Relaxed crystal structures

ZnGa2GeAs4 (I-42m), relaxed in r2SCAN+rVV10:
{"group": "I-42m", "cell": {"a": 5.65, "c": 11.219}, "sites": [["Zn", "2a", 0, 0, 0], ["Ga", "4d", 0, 0.5, 0.25], ["Ge", "2b", 0, 0, 0.5], ["As", "8i", 0.2505, 0.2505, 0.1243]]}

Zn2GaGeSiAs5 (C2221), relaxed in r2SCAN+rVV10:
{"group": "C222_1", "cell": {"a": 5.618, "b": 27.69, "c": 5.627}, "sites": [["Zn", "4b", 0, 0.0481, 0.25], ["Ga", "4b", 0, 0.252, 0.25], ["Si", "4b", 0, 0.4506, 0.25], ["Zn", "4b", 0, 0.6476, 0.25], ["Ge", "4b", 0, 0.8512, 0.25], ["As", "4a", 0.2639, 0, 0], ["As", "8c", 0.2516, 0.0974, 0.5057], ["As", "8c", 0.2455, 0.1989, 1.0061]]}

ZnGa2SiAs4 (P-42m), relaxed in r2SCAN+rVV10:
{"group": "P-42m", "cell": {"a": 5.608, "c": 5.559}, "sites": [["Zn", "1a", 0, 0, 0], ["Si", "1d", 0.5, 0.5, 0], ["Ga", "2f", 0.5, 0, 0.5], ["As", "4n", 0.2518, 0.2518, 0.2426]]}

BeGa2GeAs4 (I-42m), relaxed in r2SCAN+rVV10:
{"group": "I-42m", "cell": {"a": 5.513, "c": 11.075}, "sites": [["Be", "2a", 0, 0, 0], ["Ga", "4d", 0, 0.5, 0.25], ["Ge", "2b", 0, 0, 0.5], ["As", "8i", 0.2365, 0.2365, 0.1194]]}

LiBeGaAs2 (P-4m2), relaxed in r2SCAN:
{"group": "P-4m2", "cell": {"a": 3.943, "c": 5.688}, "sites": [["Ga", "1a", 0, 0, 0], ["Be", "1c", 0.5, 0.5, 0.5], ["Li", "1d", 0, 0, 0.5], ["As", "2g", 0, 0.5, 0.2606]]}

LiZnGaAs2 (I212121), relaxed in r2SCAN+rVV10:
{"group": "I2_12_12_1", "cell": {"a": 5.748, "b": 5.804, "c": 11.517}, "sites": [["Ga", "4c", 0, 0.25, 0.126], ["Zn", "4c", 0, 0.25, 0.6237], ["Li", "4c", 0, 0.25, 0.3776], ["As", "4a", 0.2551, 0, 0.25], ["As", "4b", 0.25, 0.4905, 0]]}

LiZnGaAs2 (P-4m2), relaxed in r2SCAN+rVV10:
{"group": "P-4m2", "cell": {"a": 4.087, "c": 5.757}, "sites": [["Ga", "1a", 0, 0, 0], ["Zn", "1c", 0.5, 0.5, 0.5], ["Li", "1b", 0.5, 0.5, 0], ["As", "2g", 0, 0.5, 0.2578]]}

LiBeGaAs2 (P-4m2), relaxed in r2SCAN:
{"group": "P-4m2", "cell": {"a": 3.967, "c": 5.489}, "sites": [["Ga", "1a", 0, 0, 0], ["Be", "1c", 0.5, 0.5, 0.5], ["Li", "1b", 0.5, 0.5, 0], ["As", "2g", 0, 0.5, 0.2807]]}

Li2Zn2GaAlAs4 (I-42m), relaxed in r2SCAN:
{"group": "I-42m", "cell": {"a": 5.812, "c": 11.534}, "sites": [["Al", "2a", 0, 0, 0], ["Ga", "2b", 0, 0, 0.5], ["Li", "4c", 0, 0.5, 0], ["Zn", "4d", 0, 0.5, 0.25], ["As", "8i", 0.249, 0.249, 0.1275]]}

Li4Zn5Ga2SiAs8 (P-42m), relaxed in r2SCAN:
{"group": "P-42m", "cell": {"a": 5.78, "c": 11.513}, "sites": [["Zn", "1a", 0, 0, 0], ["Si", "1d", 0.5, 0.5, 0], ["Li", "2e", 0.5, 0, 0], ["Zn", "4m", 0, 0.5, 0.2482], ["Ga", "1c", 0, 0, 0.5], ["Ga", "1b", 0.5, 0.5, 0.5], ["Li", "2f", 0.5, 0, 0.5], ["As", "4n", 0.2598, 0.2598, 0.1246], ["As", "4n", 0.2475, 0.2475, 0.6295]]}

Li2BeZnGa2As4 (P-4m2), relaxed in r2SCAN+rVV10:
{"group": "P-4m2", "cell": {"a": 4.019, "c": 11.249}, "sites": [["Zn", "1a", 0, 0, 0], ["Be", "1d", 0, 0, 0.5], ["Ga", "2f", 0.5, 0.5, 0.26], ["Li", "2e", 0, 0, 0.2576], ["As", "2g", 0, 0.5, 0.126], ["As", "2g", 0, 0.5, 0.605]]}
